Relaxed structures: amorphous SiO2/HfO2 with an oxide layer of 75% Al and 25% Th

Each slab has the added oxide between SiO2 below and HfO2 above. Learned potentials melted, quenched and relaxed it. DFT then relaxed only its middle, for up to 12 steps.

A slab (Al6Hf24O109Si24Th2), relaxed in r2SCAN:
165
Lattice="10.5 0 0 0 10.5 0 0 0 29" pbc="T T F"
O 5.676 0.878 5.38
O 5.989 3.707 5.513
O 4.788 8.552 5.596
O 7.83 5.786 5.788
O 5.156 6.067 6.143
O -0.001 6.681 6.235
Si 5.198 10.013 6.2
Si 5.959 2.256 6.263
Si 6.423 5.077 6.289
O 2.629 6.923 6.275
Si 4.192 7.309 6.503
Si 8.938 6.659 6.643
O 8.448 8.192 6.636
O 2.158 2.069 6.657
O 1.403 4.589 6.652
O 8.978 0.225 6.871
O 7.445 2.252 6.886
O 3.774 10.405 6.869
Si 1.363 6.176 6.975
O 10.113 2.678 7.178
O 6.44 9.789 7.221
Si 1.163 3.161 7.339
O 4.737 2.256 7.363
Si 8.029 9.513 7.429
Si 3.377 1.341 7.453
Si 8.837 1.728 7.483
O 6.666 4.734 7.883
O 4.245 7.67 8.1
O 8.926 6.031 8.153
O 1.363 6.406 8.603
O 6.693 7.176 8.724
Si 7.486 5.762 8.837
O 1.645 3.34 8.894
O 2.813 1.052 8.95
O 8.263 9.516 9.039
O 8.643 1.626 9.091
Si 5.213 7.354 9.341
Si 8.102 0.358 9.964
Si 2.204 2.212 9.958
Si 1.087 6.028 10.111
O 10.404 4.929 10.198
O 7.734 5.085 10.281
O 4.839 6.101 10.274
O 5.187 8.668 10.267
O 6.547 0.438 10.448
O 3.484 2.531 10.898
O 2.416 5.506 10.851
O 0.534 7.348 10.891
O 0.955 2.009 10.99
Si 9.09 4.823 11.127
O 8.986 0.164 11.318
Si 5.833 9.712 11.299
Si 3.854 5.803 11.532
O 9.156 3.337 11.779
O 7.108 8.988 12.087
Si 0.138 2.719 12.216
O 9.174 6.017 12.241
O 4.402 4.461 12.28
Si 10.317 7.186 12.327
Si 3.966 2.911 12.388
O 4.748 10.174 12.357
Si 8.527 9.656 12.506
O 0.923 4.077 12.725
O 3.788 6.873 12.716
O 9.683 8.569 12.79
O 5.269 2.196 13.096
O 10.406 1.695 13.423
O 0.929 6.688 13.406
O 2.887 2.498 13.52
Al 4.615 0.551 13.834
Si 1.058 5.156 13.917
O 8.358 10.368 13.951
Al 3.812 6.41 14.393
O 2.565 5.015 14.625
O 3.226 10.451 14.768
O 5.308 5.612 14.851
O 5.931 0.516 14.969
Th 6.348 3.278 14.984
O 0.003 4.861 15.036
Al 2.722 3.166 15.138
Al 7.178 9.867 15.236
Th 10.044 0.894 15.393
O 3.722 7.865 15.444
O 7.796 5.256 15.526
O 7.209 8.102 15.492
Al 6.572 6.49 15.652
Si 2.866 9.252 15.746
O 8.23 2.45 15.813
O 1.273 2.514 15.92
O 4.33 2.947 15.873
O 1.257 9.029 15.959
Al 9.391 5.308 16.2
O 8.319 10.161 16.531
O 9.733 6.808 17.134
O 6.15 6.687 17.387
O 3.271 9.495 17.375
O 6.352 4.002 17.535
O 9.646 4.194 17.588
O 6.269 1.569 17.684
O 9.918 1.59 17.683
O 2.778 4.102 17.738
Hf 8.055 8.328 17.657
O 6.178 9.232 17.736
O 2.843 1.566 17.785
O 2.765 6.926 17.752
Hf 0.972 7.952 17.814
Hf 8.031 2.648 17.924
Hf 1.188 2.709 18.013
Hf 4.541 2.695 18.012
Hf 4.572 7.925 17.991
O 9.893 9.168 18
Hf 6.316 5.354 19.099
O 8.025 6.569 19.125
Hf 2.867 0.1 19.196
Hf 6.303 0.133 19.189
Hf 2.744 5.445 19.187
Hf 9.678 5.418 19.231
Hf 9.811 0.187 19.264
O 0.87 6.485 19.28
O 8.081 1.272 19.423
O 4.606 6.474 19.418
O 1.087 1.212 19.495
O 4.583 1.231 19.516
O 1.333 9.133 19.515
O 0.989 3.99 19.636
O 4.616 3.975 19.607
O 8.023 3.983 19.613
O 4.495 9.169 19.647
O 7.99 9.261 19.589
O 2.809 5.1 21.294
O 6.307 5.103 21.294
O 9.8 5.104 21.295
O 2.808 10.35 21.295
O 6.308 10.354 21.296
O 9.801 10.355 21.296
O 2.813 2.574 21.486
O 6.313 2.577 21.492
O 9.812 2.578 21.492
O 2.814 7.825 21.487
O 6.314 7.827 21.492
O 9.812 7.829 21.492
Hf 1.063 3.691 21.778
Hf 4.563 3.692 21.779
Hf 8.061 3.694 21.781
Hf 1.063 8.941 21.779
Hf 4.564 8.941 21.78
Hf 8.062 8.944 21.783
Hf 2.813 1.105 22.878
Hf 6.313 1.106 22.881
Hf 9.812 1.108 22.881
Hf 2.813 6.354 22.877
Hf 6.313 6.354 22.88
Hf 9.812 6.357 22.88
O 1.06 5.061 23.246
O 4.562 5.06 23.25
O 1.06 10.312 23.248
O 1.065 2.253 23.305
O 4.561 2.253 23.305
O 8.064 2.256 23.307
O 8.058 5.064 23.253
O 1.065 7.502 23.304
O 4.562 7.502 23.306
O 8.064 7.505 23.308
O 4.563 10.311 23.251
O 8.058 10.315 23.256

A slab (Al6Hf24O109Si24Th2), relaxed in r2SCAN:
165
Lattice="10.5 0 0 0 10.5 0 0 0 28" pbc="T T F"
O 1.223 1.496 5.138
O 0.797 4.043 5.13
O 8.543 4.627 5.106
O 10.306 6.548 5.129
O 3.434 2.932 5.422
O 5.775 4.204 5.367
O 0.224 9.252 5.466
Si 10.056 5 5.611
Si 1.808 2.898 5.747
Si 1.114 0.074 5.919
Si 7.151 4.893 5.931
O 6.842 6.506 5.963
O 2.092 7.518 5.959
Si 0.482 7.724 6.011
O 2.669 10.062 5.972
Si 4.738 3.371 6.325
O 4.549 8.046 6.269
Si 3.081 8.616 6.606
Si 5.918 7.465 6.9
O 5.706 2.26 7.095
O 10.038 4.964 7.242
O 0.391 0.531 7.287
O 1.788 3.089 7.384
O 7.397 4.171 7.377
O 6.677 8.809 7.381
O 8.363 1.619 7.472
O 4.088 4.281 7.521
O 0.072 7.45 7.586
Si 7.131 2.637 7.862
Si 9.507 0.617 8.095
O 1.87 5.605 8.246
O 5.611 6.534 8.192
O 2.691 8.867 8.172
O 8.942 9.605 8.199
Si 2.647 4.184 8.256
Si 0.286 5.98 8.267
Si 7.537 9.067 8.727
O 2.806 1.012 8.975
O 6.859 10.451 9.304
Si 2.963 9.922 9.363
O 7.051 2.761 9.482
O 2.996 3.647 9.742
O 10.105 5.86 9.687
Si 6.074 6.672 9.745
O 7.267 7.826 9.738
O 10.11 0.558 9.771
O 4.451 9.649 9.935
Si 3.312 2.062 10.122
O 6.605 5.245 10.141
O 10.342 8.379 10.249
Si 5.652 0.193 10.324
O 4.86 1.615 10.268
O 1.912 9.838 10.611
Si 0.249 9.852 10.723
Si 6.904 3.789 10.779
O 4.833 7.043 10.77
Si 10.466 6.891 10.908
O 1.446 6.42 11.395
O 2.484 2.123 11.504
O 8.287 3.925 11.549
O 5.713 3.442 11.823
O 6.352 10.389 11.759
O 9.311 6.784 11.992
Th 2.281 4.617 12.41
Si 4.825 7.286 12.389
O 0.184 9.832 12.403
Al 8.917 5.191 12.538
O 0.028 4.411 12.791
O 6.283 6.779 12.848
O 4.522 8.851 12.776
O 4.482 0.958 13.056
Si 5.479 10.154 13.11
Th 2.181 0.643 13.238
Al 5.231 2.677 13.31
O 3.747 6.409 13.263
O 3.737 3.471 13.806
O 1.382 2.646 13.991
Al 0.206 8.679 13.964
Al 10.254 3.238 14.084
O 8.081 5.365 14.061
O 0.489 6.952 14.195
Si 6.748 6.197 14.319
O 9.146 2.044 14.407
O 1.793 9.314 14.548
O 6.177 10.033 14.518
O 6.27 2.398 14.596
O 5.562 5.269 14.994
O 2.295 5.258 15.065
Al 3.98 6.24 15.185
O 9.609 9.21 15.153
Si 0.757 5.834 15.274
O 6.696 7.476 15.273
O 2.819 1.042 15.388
Al 7.735 2.088 15.352
O 10.292 4.489 15.364
Hf 2.768 3.018 15.671
O 3.981 7.992 15.826
Hf 5.87 8.992 16.223
Hf 2.623 9.693 16.412
O 7.975 0.878 16.666
O 7.749 3.38 16.685
O 0.441 6.238 16.805
O 4.338 2.924 16.897
O 4.175 5.632 16.931
Hf 9.343 9.834 16.95
O 4.432 10.387 17.031
O 0.83 0.043 17.078
O 1.383 2.976 17.099
O 7.723 5.797 17.138
Hf 5.917 4.485 17.205
O 7.621 8.869 17.199
Hf 9.383 4.621 17.275
O 2.393 8.29 17.989
O 5.678 8.091 18.207
Hf 4.54 1.484 18.377
Hf 0.747 1.625 18.408
Hf 7.794 1.902 18.448
Hf 4.051 6.958 18.406
O 9.657 8.302 18.352
O 9.573 3.034 18.47
Hf 7.628 7.299 18.451
O 6.082 3.017 18.607
Hf 0.784 7.154 18.567
O 9.46 0.54 18.881
O 2.607 0.893 18.899
O 5.907 5.703 18.906
O 6.193 0.526 18.953
O 9.592 5.778 18.952
O 2.404 5.872 19.021
O 0.767 1.731 20.577
O 4.274 1.727 20.572
O 7.779 1.728 20.572
O 0.777 6.983 20.586
O 4.283 6.982 20.577
O 7.777 6.98 20.581
O 0.774 4.457 20.775
O 4.277 4.454 20.762
O 7.777 4.453 20.771
O 0.772 9.702 20.778
O 4.273 9.702 20.771
O 7.777 9.7 20.773
Hf 2.523 0.319 21.06
Hf 6.026 0.316 21.054
Hf 9.523 0.32 21.061
Hf 2.528 5.573 21.061
Hf 6.027 5.571 21.059
Hf 9.525 5.572 21.067
Hf 0.773 2.984 22.161
Hf 4.275 2.984 22.153
Hf 7.774 2.98 22.158
Hf 0.774 8.236 22.171
Hf 4.276 8.233 22.164
Hf 7.775 8.232 22.167
O 2.523 1.692 22.528
O 6.026 1.688 22.523
O 9.521 1.689 22.534
O 2.533 6.941 22.536
O 6.026 6.938 22.537
O 9.524 6.94 22.543
O 2.528 4.133 22.583
O 6.022 4.13 22.584
O 9.523 4.131 22.591
O 2.524 9.384 22.591
O 6.024 9.382 22.587
O 9.523 9.383 22.595

A slab (Al6Hf24O109Si24Th2), relaxed in r2SCAN:
165
Lattice="10.5 0 0 0 10.5 0 0 0 29" pbc="T T F"
O 4.267 8.167 5.31
O 4.216 2.88 5.438
O 5.078 5.465 5.363
O 3.462 0.288 5.553
O 1.594 2.156 5.832
O 9.48 2.924 5.75
O 6.843 3.628 5.802
O 1.657 8.867 5.949
Si 5.203 6.975 5.989
Si 3.172 1.799 6.109
Si 5.261 3.991 6.063
O 6.788 7.422 6.091
Si 3.259 9.254 6.06
O 10.28 0.239 6.185
O 8.656 5.58 6.272
O 9.494 8.159 6.321
Si 0.085 1.847 6.381
Si 8.335 3.964 6.377
Si 0.212 9.227 6.672
Si 8.275 7.118 6.753
O 4.516 6.729 7.429
O 3.715 9.208 7.63
O 3.427 1.845 7.72
O 4.916 3.97 7.676
O 0.013 2.103 7.983
O 8.313 3.641 7.957
O 0.502 9.185 8.291
O 8.092 7.309 8.373
Si 3.869 7.798 8.428
Si 4.4 2.756 8.649
Si 9.313 2.744 8.851
O 2.362 7.375 8.856
O 5.733 1.923 9.044
O 8.344 1.574 9.442
Si 1.042 8.14 9.383
O 10.325 7.128 9.738
O 4.753 7.729 9.815
O 3.583 3.36 9.86
Si 8.703 7.171 9.887
Si 6.915 1.927 10.156
O 9.826 3.546 10.256
O 8.199 5.691 10.294
O 1.479 9.046 10.615
O 0.817 1.353 10.664
O 3.261 5.858 10.844
O 7.227 3.384 10.86
Si 3.223 4.279 11.126
Si 8.456 4.386 11.126
O 8.199 8.165 11.063
O 6.485 0.902 11.284
Si 0.562 2.785 11.279
Si 4.301 7.06 11.253
O 1.675 3.897 11.449
Al 0.336 0.424 12.122
O 3.572 8.251 12.07
Si 1.999 8.682 12.126
O 5.388 6.304 12.223
O 4.282 3.937 12.279
O 9.348 10.135 12.308
O 9.105 4.571 12.533
Si 8.335 8.924 12.543
O 1.159 7.398 12.601
O 10.453 2.278 12.73
Si 6.254 0.588 12.852
O 1.613 10.046 12.874
O 6.904 9.603 13.034
O 4.657 0.607 13.179
Si 5.039 5.028 13.254
O 6.914 1.734 13.785
Al 9.847 3.628 13.816
O 6.382 4.33 13.828
O 8.75 7.916 13.776
O 0.798 4.431 14.328
O 3.962 5.463 14.382
Si 3.99 1.15 14.562
O 3.672 2.715 14.706
Si 7.018 3.091 14.718
Th 0.738 6.93 14.677
O 8.604 3.281 14.936
O 2.637 0.458 15.036
O 2.609 8.13 15.117
O 6.024 7.072 15.185
Hf 7.813 7.501 15.607
O 5.155 0.738 15.705
Hf 2.248 3.904 15.661
Hf 4.109 6.901 15.879
O 9.463 6.231 15.955
O 6.278 3.011 16.156
O 2.167 5.794 16.181
O 0.246 8.918 16.19
O 7.656 9.336 16.381
Hf 2.176 9.677 16.407
Al 6.01 9.913 16.534
O 4.625 8.855 16.74
O 0.757 3.46 17.022
O 3.438 3.321 17.347
Hf 4.983 2.102 17.367
O 4.46 5.932 17.515
O 0.913 0.468 17.558
O 7.719 6.874 17.664
O 3.408 0.398 17.908
Hf 9.588 5.906 17.94
Hf 9.867 9.731 17.877
O 8.896 1.109 18.045
Al 10.045 2.566 18.022
O 2.564 8.284 18.026
O 5.968 0.229 18.137
O 8.871 3.998 18.16
Al 4.162 9.312 18.508
O 10.009 7.822 18.574
O 6.147 2.659 18.96
O 0.806 5.852 19.048
Th 2.228 4.111 19.148
Al 4.692 6.498 19.088
O 5.396 8.144 19.155
Hf 7.406 0.908 19.446
O 0.688 2.379 19.393
Hf 1.976 0.727 19.462
Hf 7.323 7.569 19.506
Hf 7.367 4.173 19.575
Hf 1.438 7.791 19.581
O 8.146 9.492 19.716
O 0.584 9.673 19.674
O 6.102 5.761 19.758
O 3.279 2.31 20.014
O 8.595 5.941 19.973
O 3.246 6.163 20.01
O 8.415 2.497 20.149
O 3.258 9.537 20.071
O 2.042 0.716 21.661
O 7.292 0.712 21.662
O 2.042 4.213 21.663
O 7.289 4.215 21.663
O 2.042 7.715 21.66
O 7.292 7.71 21.66
O 4.569 0.715 21.862
O 9.822 0.711 21.861
O 4.57 4.217 21.861
O 9.82 4.209 21.862
O 4.571 7.715 21.859
O 9.82 7.712 21.859
Hf 3.459 2.466 22.146
Hf 8.709 2.46 22.147
Hf 3.458 5.966 22.146
Hf 8.709 5.961 22.146
Hf 3.459 9.464 22.146
Hf 8.71 9.463 22.146
Hf 0.798 0.71 23.249
Hf 6.045 0.713 23.248
Hf 0.795 4.209 23.249
Hf 6.044 4.215 23.249
Hf 0.795 7.71 23.247
Hf 6.047 7.713 23.248
O 2.093 2.462 23.619
O 7.34 2.462 23.618
O 2.093 5.964 23.62
O 7.344 5.966 23.62
O 2.093 9.462 23.619
O 7.342 9.465 23.618
O 4.899 2.467 23.674
O 10.152 2.46 23.674
O 4.902 5.967 23.673
O 10.153 5.961 23.671
O 4.901 9.463 23.673
O 10.152 9.461 23.673

A slab (Al6Hf24O109Si24Th2), relaxed in r2SCAN:
165
Lattice="10.5 0 0 0 10.5 0 0 0 29" pbc="T T F"
O 6.141 0.869 5.32
O 4.824 8.987 5.44
O 6.362 3.542 5.546
O 5.346 5.989 5.498
O 8.602 1.873 5.606
O 3.577 0.885 5.94
Si 7.016 2.098 5.946
Si 4.957 0.007 6.048
O 0.947 1.643 6.08
O 10.083 3.88 6.069
O 9.335 6.486 6.13
Si 5.143 7.518 6.108
O 1.465 5.712 6.174
Si 9.977 2.309 6.415
Si 5.979 4.816 6.476
Si 10.425 5.354 6.626
O 6.708 7.78 6.588
O 1.809 9.721 6.732
Si 2.174 0.802 6.76
Si 7.979 6.825 7.006
O 3.753 7.246 6.971
O 7.331 5.355 7.195
Si 2.366 6.455 7.325
O 6.782 2.084 7.559
O 5.356 10.391 7.645
O 5.014 4.557 7.756
O 1.222 7.476 7.87
O 9.706 1.882 7.962
Si 1.21 9.049 8.08
O 10.347 5.186 8.241
O 8.545 7.534 8.326
Si 6.513 0.741 8.416
O 2.41 1.189 8.357
O 10.334 9.829 8.355
O 7.905 10.429 8.435
O 2.702 5.34 8.452
Si 9.359 0.531 8.796
Si 4.13 4.897 9.073
O 2.107 9.353 9.387
O 4.671 6.282 9.742
Si 2.387 0.413 9.785
Si 10.455 5.246 9.818
Si 8.435 7.463 9.947
O 6.132 0.876 9.997
O 4.193 3.752 10.209
O 5.477 8.81 10.154
O 9.243 0.861 10.37
O 9.668 6.477 10.422
O 7.076 6.752 10.453
O 3.756 0.298 10.625
O 1.373 1.268 10.621
Si 5.552 7.268 10.649
O 0.607 4.204 10.723
O 8.518 8.87 10.656
Si 5.249 10.279 10.805
Si 9.112 10.163 11.47
O 0.115 9.679 11.777
Si 4.207 3.959 11.85
O 3.156 5.237 12.171
O 5.019 7.296 12.199
Th 1.384 2.561 12.404
O 5.339 10.085 12.461
O 8.084 0.007 12.639
O 3.713 2.69 12.647
O 5.44 4.767 12.581
O 2.428 8.465 12.569
Si 1.239 9.528 12.926
Si 4.386 6.013 12.989
O 2.299 0.313 13.126
Al 3.66 9.598 13.11
O 10.154 1.834 13.38
Al 6.794 10.235 13.778
O 0.399 9.335 14.242
O 3.999 6.216 14.522
O 1.377 3.416 14.638
O 4.052 9.13 14.794
O 7.732 9.064 14.79
O 5.922 0.628 14.953
Al 9.449 9.554 15.067
Hf 10.118 2.567 15.232
O 8.416 3.553 15.171
O 1.904 7.485 15.636
Al 4.457 0.126 15.671
O 5.766 3.499 15.712
Th 3.52 3.672 15.715
Al 3.64 7.575 15.658
O 6.369 6.635 15.778
O 9.586 7.845 15.822
O 9.569 0.613 15.881
O 3.202 1.342 15.851
Al 7.732 7.659 15.946
Si 7.253 3.615 16.278
Si 0.553 7.356 16.452
O 0.401 5.902 17.13
O 10.17 2.801 17.276
O 4.313 7.696 17.331
O 7.475 4.816 17.387
O 4.155 5.077 17.446
O 4.469 10.335 17.436
O 7.52 2.397 17.469
O 2.203 3.181 17.495
Hf 5.898 6.242 17.745
O 7.588 7.644 17.706
O 7.655 10.323 17.734
O 0.677 8.289 17.801
Hf 9.319 1.009 17.928
Hf 2.794 1.192 17.927
O 0.84 0.634 18.144
O 4.512 2.381 18.077
Hf 6.059 0.995 18.244
Hf 0.67 3.313 19.035
Hf 0.558 6.337 19.078
Hf 4.253 8.746 19.126
Hf 3.873 3.985 19.176
Hf 7.764 8.869 19.245
Hf 7.722 3.769 19.258
O 5.877 4.729 19.346
O 9.717 4.774 19.335
O 1.992 4.905 19.405
Hf 0.891 9.422 19.412
O 9.446 10.063 19.434
O 2.798 10.163 19.362
O 5.915 9.945 19.527
O 5.84 7.42 19.599
O 2.451 2.315 19.746
O 9.365 2.252 19.657
O 2.281 7.628 19.713
O 6.417 2.165 19.776
O 9.541 7.523 19.774
O 0.706 3.471 21.364
O 4.2 3.473 21.362
O 7.708 3.47 21.361
O 0.705 8.72 21.359
O 4.2 8.722 21.359
O 7.708 8.721 21.356
O 7.71 6.194 21.549
O 0.709 0.944 21.554
O 4.208 0.948 21.553
O 7.709 0.946 21.555
O 0.711 6.192 21.555
O 4.208 6.196 21.554
Hf 2.458 2.065 21.846
Hf 5.96 2.062 21.845
Hf 9.46 2.062 21.846
Hf 2.458 7.314 21.845
Hf 5.96 7.312 21.84
Hf 9.461 7.311 21.842
Hf 0.709 4.727 22.948
Hf 4.208 4.73 22.945
Hf 7.71 4.729 22.942
Hf 0.708 9.976 22.944
Hf 4.208 9.979 22.943
Hf 7.709 9.975 22.942
O 2.458 3.437 23.318
O 5.958 3.438 23.313
O 9.459 3.435 23.317
O 2.456 8.687 23.314
O 5.959 8.686 23.308
O 9.458 8.684 23.311
O 2.46 0.628 23.373
O 5.958 0.626 23.372
O 9.46 0.625 23.373
O 2.461 5.88 23.375
O 5.962 5.878 23.369
O 9.458 5.878 23.371

A slab (Al6Hf24O109Si24Th2), relaxed in r2SCAN:
165
Lattice="10.5 0 0 0 10.5 0 0 0 29" pbc="T T F"
O 1.266 4.502 5.349
O 9.204 5.132 5.526
O 0.423 7.21 5.458
O 2.024 1.841 5.675
O 6.231 4.824 5.714
O 1.295 9.807 5.742
O 7.524 7.031 5.783
Si 0.225 5.643 5.914
O 9.134 9.117 5.897
O 6.347 9.361 5.864
O 3.734 3.728 6.058
Si 7.704 5.474 6.12
Si 2.143 3.384 6.178
Si 0.193 8.676 6.182
Si 7.675 8.526 6.344
O 3.873 10.435 6.266
Si 2.305 0.413 6.408
Si 4.957 4.532 6.742
Si 5.14 9.681 6.939
O 4.251 5.845 7.381
O 0.579 5.734 7.507
O 1.551 3.405 7.72
O 7.866 5.01 7.669
O 4.654 8.32 7.678
O 0.396 8.59 7.774
O 2.048 0.667 7.992
O 5.615 3.677 7.959
O 7.579 8.41 7.97
O 5.914 10.472 8.141
O 7.849 2.363 8.408
Si 7.139 3.821 8.488
Si 4.088 7.032 8.468
Si 1.022 4.642 8.632
O 2.556 7.418 8.819
Si 7.001 9.549 8.964
Si 1.189 8.236 9.122
O 8.352 10.49 9.268
Si 2.102 0.451 9.581
O 2.334 4.73 9.619
O 10.295 4.717 9.699
Si 8.181 1.534 9.762
O 4.802 6.673 9.865
O 0.085 7.346 9.896
O 7.051 4.199 10.049
O 1.475 9.534 9.997
O 1.23 1.605 10.236
O 3.539 0.516 10.316
O 6.405 9.266 10.447
O 9.373 2.247 10.597
O 6.852 1.415 10.732
Si 10.075 6.044 10.678
O 3.89 2.928 11.083
Si 2.755 4.129 11.069
O 8.516 6.054 11.109
Si 0.327 2.262 11.381
Si 7.339 4.977 11.425
Si 6.537 0.019 11.504
Si 4.653 6.463 11.493
Si 3.857 1.376 11.668
O 1.358 3.528 11.798
O 3.452 5.382 11.825
O 6.049 5.771 11.954
O 0.444 6.022 12.004
O 5.092 0.299 12.27
O 4.41 7.836 12.258
O 7.777 3.879 12.549
O 7.745 10.229 12.523
O 10.491 1.532 12.768
O 2.972 1.499 12.977
Al 4.384 9.058 13.466
Al 0.281 5.633 13.62
Hf 9.085 0.453 13.727
O 2.806 9.44 14.007
Si 8.22 3.687 14.105
O 9.683 4.352 14.24
O 0.087 9.682 14.309
O 8.346 2.103 14.59
O 1.609 4.972 14.564
Th 2.466 2.906 14.705
O 5.556 9.017 14.688
O 10.22 6.738 14.861
Si 1.639 9.785 15.017
O 7.174 4.325 15.115
O 4.375 3.647 15.33
O 8.204 10.033 15.392
O 1.671 0.804 15.639
Hf 9.848 8.416 15.901
Al 6.751 9.03 15.868
Al 5.86 3.925 16.133
Hf 0.267 5.027 16.234
O 1.354 8.711 16.183
O 0.697 3.066 16.281
O 7.857 7.686 16.261
O 5.99 2.385 17.143
Th 8.007 1.179 17.285
O 6.288 10.041 17.379
O 9.811 10.021 17.421
O 9.192 4.667 17.549
O 6.306 4.974 17.528
O 1.825 5.252 17.49
O 10.161 6.984 17.476
O 2.886 2.647 17.563
Hf 1.179 1.485 17.694
O 2.886 0.112 17.844
Hf 7.916 6.448 17.889
Hf 4.433 1.431 18.096
O 9.763 2.009 18.131
O 6.03 7.425 18.119
O 2.882 7.486 18.186
Al 1.23 6.769 18.425
Al 4.46 6.995 18.729
Hf 2.597 4.141 19.127
O 8.188 8.058 19.185
O 7.736 2.788 19.269
Hf 9.558 3.72 19.286
Hf 6.196 4.018 19.302
Hf 6.346 9.157 19.291
Hf 2.679 9.259 19.301
Hf 9.771 9.362 19.305
O 1.051 2.963 19.355
O 4.464 2.965 19.422
O 0.91 8.204 19.467
O 7.972 0.091 19.574
O 0.971 0.239 19.621
O 4.413 5.493 19.615
O 4.757 0.307 19.685
O 7.916 5.372 19.71
O 1.04 5.544 19.751
O 4.502 8.358 19.833
O 2.739 4.348 21.355
O 6.243 4.34 21.358
O 9.739 4.343 21.355
O 2.734 9.594 21.355
O 6.24 9.591 21.36
O 9.731 9.594 21.358
O 2.737 6.871 21.541
O 6.236 6.865 21.548
O 9.735 6.868 21.545
O 2.74 1.619 21.556
O 6.24 1.615 21.563
O 9.737 1.619 21.559
Hf 0.986 0.504 21.844
Hf 7.987 5.749 21.839
Hf 0.986 5.753 21.833
Hf 4.485 5.752 21.839
Hf 4.487 0.504 21.851
Hf 7.988 0.502 21.852
Hf 2.74 3.09 22.941
Hf 6.241 3.087 22.945
Hf 9.741 3.09 22.943
Hf 2.736 8.335 22.934
Hf 6.237 8.332 22.939
Hf 9.736 8.333 22.937
O 0.988 4.379 23.306
O 4.487 4.378 23.311
O 7.991 4.377 23.313
O 0.982 9.624 23.309
O 4.482 9.622 23.313
O 7.985 9.621 23.318
O 0.991 1.938 23.372
O 4.489 1.938 23.377
O 7.991 1.936 23.38
O 0.987 7.183 23.361
O 4.484 7.183 23.365
O 7.986 7.181 23.365

A slab (Al6Hf24O109Si24Th2), relaxed in r2SCAN:
165
Lattice="10.5 0 0 0 10.5 0 0 0 29" pbc="T T F"
O 4.432 2.27 5.288
O 1.666 3.479 5.405
O 6.175 0.134 5.573
O 9.395 3.806 5.632
O 7.003 2.709 5.706
Si 5.783 1.675 6.015
Si 3.135 2.977 6.021
O 8.606 9.774 5.957
O 7.207 5.324 6.248
O 6.801 7.912 6.23
O 0.163 8.031 6.28
Si 0.353 3.848 6.356
Si 7.929 3.869 6.358
Si 7.053 9.508 6.399
O 0.58 0.2 6.513
O 3.737 4.37 6.586
O 2.503 6.864 6.732
Si 10.016 9.482 6.696
O 2.725 1.775 7.026
O 0.433 5.36 6.973
Si 6.63 6.561 7.135
Si 0.928 6.899 7.186
Si 3.577 5.791 7.332
O 5.041 6.431 7.423
Si 1.262 1.297 7.516
O 0.365 2.667 7.503
O 5.627 1.62 7.649
O 8.175 3.65 7.945
O 6.676 9.743 7.972
O 9.646 9.429 8.264
O 7.392 6.573 8.579
Si 6.426 0.661 8.707
O 0.65 7.372 8.741
O 2.892 5.455 8.763
O 1.536 0.612 8.945
O 7.923 1.244 8.97
Si 8.031 2.834 9.33
Si 10.262 8.539 9.457
O 5.305 0.381 9.784
O 9.391 2.893 10.184
O 6.729 3.19 10.238
Si 3.086 4.782 10.244
Si 7.715 6.912 10.158
O 9.062 7.904 10.327
O 2.346 3.374 10.444
Si 1.527 0.224 10.489
O 0.666 9.363 10.533
O 4.629 4.595 10.782
O 6.476 7.723 10.85
O 8.309 5.639 10.925
O 3.001 0.171 11.112
Si 4.585 0.535 11.195
O 2.223 5.796 11.204
O 0.813 1.427 11.387
Si 5.605 3.425 11.396
O 3.914 7.864 11.544
Si 9.796 2.216 11.59
O 4.727 2.067 11.657
Al 1.74 2.965 12.013
Si 5.434 8.31 11.972
O 5.357 9.947 12.086
Th 10.195 5.918 12.244
O 8.763 1.264 12.283
O 0.029 3.504 12.326
Si 2.781 6.936 12.293
O 1.329 7.504 12.734
O 6.24 3.709 12.859
O 3.621 6.167 13.409
O 2.492 3.434 13.451
O 5.925 7.976 13.474
O 8.73 6.146 13.679
O 0.13 0.638 14.136
Al 8.863 0.853 14.051
Si 6.649 3.273 14.403
O 7.9 2.289 14.527
O 0.928 5.375 14.591
Al 6.534 9.149 14.711
O 8.224 9.763 14.696
Si 1.977 4.085 14.857
O 5.65 0.045 15.168
O 6.799 4.737 15.169
O 3.182 0.943 15.268
O 5.402 2.626 15.28
Th 4.689 6.254 15.268
Al 1.123 6.821 15.617
Hf 1.235 0.962 15.689
Si 4.695 1.181 15.705
O 1.164 2.944 15.657
Hf 8.598 5.714 15.682
O 9.961 7.487 15.74
O 2.69 7.65 15.655
O 3.186 4.669 15.764
O 6.107 7.944 15.928
O 9.341 4.105 16.38
O 9.719 0.809 16.484
Hf 9.365 9.295 16.54
O 1.085 9.574 17.029
O 7.839 6.427 17.35
O 4.687 1.479 17.387
O 1.232 6.584 17.414
O 7.573 9.258 17.452
O 4.284 9.461 17.457
Hf 9.536 2.585 17.641
Al 5.869 8.536 17.605
O 7.721 1.413 17.693
O 4.459 7.019 17.67
Hf 2.669 8.208 17.668
O 1.153 1.62 17.791
Hf 6.259 2.7 18.035
O 5.672 4.554 18.307
Al 1.941 2.912 18.727
O 8.03 3.672 18.689
O 0.375 3.792 18.751
O 9.625 9.441 18.758
O 2.809 4.394 18.947
Hf 0.759 0.066 19.079
Hf 4.298 0.193 19.102
Hf 7.759 5.615 19.098
Hf 0.921 5.669 19.138
Hf 7.854 10.484 19.119
Hf 4.346 5.713 19.194
O 5.99 9.514 19.258
O 2.527 9.586 19.271
O 9.612 1.382 19.589
O 9.6 6.426 19.613
O 2.587 6.91 19.607
O 5.967 1.623 19.655
O 2.735 1.656 19.68
O 6.139 6.697 19.722
O 0.863 0.296 21.297
O 4.365 0.3 21.297
O 7.871 0.296 21.298
O 0.862 5.546 21.298
O 4.361 5.549 21.296
O 7.871 5.547 21.298
O 0.863 2.824 21.493
O 4.359 2.827 21.49
O 7.86 2.824 21.495
O 0.859 8.074 21.497
O 4.359 8.076 21.493
O 7.857 8.073 21.496
Hf 2.61 1.713 21.78
Hf 6.109 1.714 21.782
Hf 9.611 1.711 21.781
Hf 2.608 6.963 21.782
Hf 6.107 6.963 21.784
Hf 9.608 6.961 21.784
Hf 0.862 4.298 22.882
Hf 4.36 4.298 22.881
Hf 7.863 4.298 22.882
Hf 0.86 9.549 22.883
Hf 4.36 9.549 22.882
Hf 7.86 9.547 22.882
O 2.61 0.343 23.253
O 6.112 0.343 23.252
O 9.612 0.341 23.255
O 2.612 3.152 23.307
O 6.108 3.153 23.306
O 9.612 3.152 23.305
O 2.61 5.594 23.255
O 6.111 5.592 23.252
O 9.613 5.592 23.257
O 2.611 8.403 23.308
O 6.106 8.402 23.31
O 9.607 8.401 23.307
